Relaxed structures: ZnS0.5625Te0.4375/ZnS0.3125Se0.6875 on ZnS0.5625Se0.4375(001)

Each layer is strained to the substrate's lattice, and an alloy is one quasirandom cell.

Bulk ZnS0.5625Te0.4375, strained in its (001) plane (9 S, 7 Te and 16 Zn atoms), relaxed in r2SCAN+rVV10:
32
Lattice="7.7669 0 0 0 7.7669 0 0 0 11.768" pbc="T T T"
Zn 0.163 0.171 0.724
Zn 3.691 0.003 0.921
Zn 0.015 3.736 0.885
Zn 3.882 3.865 1.059
Te 5.869 0.034 2.278
S 1.863 0.056 2.31
S 1.891 3.832 2.293
S 5.881 3.812 2.308
Zn 1.805 5.822 3.519
Zn 1.929 1.953 3.691
Zn 6.006 5.667 3.708
Zn 5.826 2.052 3.881
S 0.067 1.967 5.105
S 3.805 1.97 5.095
S 0.092 5.8 5.097
Te 3.837 5.809 5.106
Zn 0.124 0 6.399
Zn 0.151 3.886 6.44
Zn 3.72 0.174 6.573
Zn 3.71 3.721 6.612
S 1.874 0.051 7.988
Te 5.862 0.063 7.997
S 1.876 3.832 8.002
Te 5.865 3.832 8.01
Zn 1.923 5.817 9.243
Zn 1.819 1.954 9.415
Zn 5.798 5.838 9.572
Zn 6.04 1.939 9.754
S 0.135 1.991 11.08
Te 3.838 1.968 11.064
Te 0.071 5.801 11.071
Te 3.774 5.786 11.085

A superlattice of the two layers (24 S, 15 Se, 9 Te and 48 Zn atoms), relaxed in r2SCAN:
96
Lattice="7.7669 0 0 0 7.7669 0 0 0 34.5756" pbc="T T T"
Zn 0.111 0.032 0.667
Zn 0.002 3.859 0.785
Zn 3.74 7.705 0.773
Zn 3.883 3.943 0.889
S 1.892 0.022 2.172
Te 5.849 0.012 2.237
S 1.905 3.867 2.167
S 5.862 3.857 2.211
Zn 1.826 5.824 3.443
Zn 1.932 1.949 3.551
Zn 5.994 5.66 3.678
Zn 5.825 2.08 3.778
S 0.077 1.968 5.01
S 3.798 1.972 5.009
S 0.104 5.801 5.034
Te 3.828 5.812 5.075
Zn 0.125 0.007 6.35
Zn 0.157 3.879 6.377
Zn 3.722 0.192 6.531
Zn 3.707 3.709 6.556
S 1.875 0.057 7.952
Te 5.865 0.065 7.966
S 1.876 3.826 7.962
Te 5.867 3.823 7.969
Zn 1.917 5.814 9.214
Zn 1.824 1.957 9.398
Zn 5.785 5.831 9.544
Zn 6.04 1.94 9.739
S 0.138 1.987 11.072
Te 3.836 1.964 11.065
Te 0.065 5.794 11.057
Te 3.765 5.785 11.079
Zn 0.172 0.165 12.492
Zn 0.037 3.73 12.66
Zn 3.668 7.766 12.703
Zn 3.878 3.863 12.837
Te 5.869 0.037 14.036
S 1.855 0.057 14.123
S 1.895 3.825 14.115
S 5.891 3.803 14.085
Zn 1.79 5.82 15.359
Zn 6.021 5.672 15.466
Zn 1.932 1.95 15.552
Zn 5.827 2.037 15.665
S 3.849 1.953 16.947
S 0.049 5.813 16.926
Te 3.872 5.819 16.887
S 0.03 1.949 16.954
Zn 0.037 3.891 18.262
Zn 0.054 7.759 18.291
Zn 3.827 0.131 18.423
Zn 3.861 3.759 18.414
S 1.905 0.011 19.769
Se 5.862 0.009 19.778
Se 1.903 3.876 19.815
Se 5.871 3.876 19.771
Zn 1.856 1.874 21.184
Zn 5.924 1.949 21.24
Zn 5.826 5.819 21.25
Zn 1.941 5.895 21.191
S 0.025 1.945 22.623
Se 3.871 1.947 22.567
S 0.019 5.824 22.568
S 3.865 5.822 22.559
Zn 0.061 3.9 23.945
Zn 3.883 7.707 23.938
Zn 0.002 7.752 23.899
Zn 3.82 3.944 23.984
S 1.932 3.895 25.373
Se 5.832 3.897 25.379
Se 1.933 7.758 25.38
Se 5.834 7.756 25.376
Zn 5.823 1.935 26.833
Zn 1.941 2.004 26.769
Zn 1.936 5.765 26.78
Zn 5.828 5.835 26.857
Se 0.018 1.93 28.28
Se 3.862 1.93 28.281
Se 0.021 5.837 28.282
Se 3.86 5.838 28.283
Zn 3.895 3.884 29.721
Zn 7.751 3.887 29.715
Zn 0.07 7.76 29.784
Zn 3.808 7.765 29.794
Se 1.935 3.904 31.155
Se 5.827 3.899 31.2
S 1.933 7.75 31.212
Se 5.828 7.75 31.19
Zn 1.896 1.918 32.539
Zn 5.873 1.937 32.637
Zn 1.938 5.848 32.623
Zn 5.823 5.83 32.705
S 0.033 1.968 33.95
Se 3.851 1.964 34
S 0.025 5.807 33.996
S 3.851 5.8 34.007
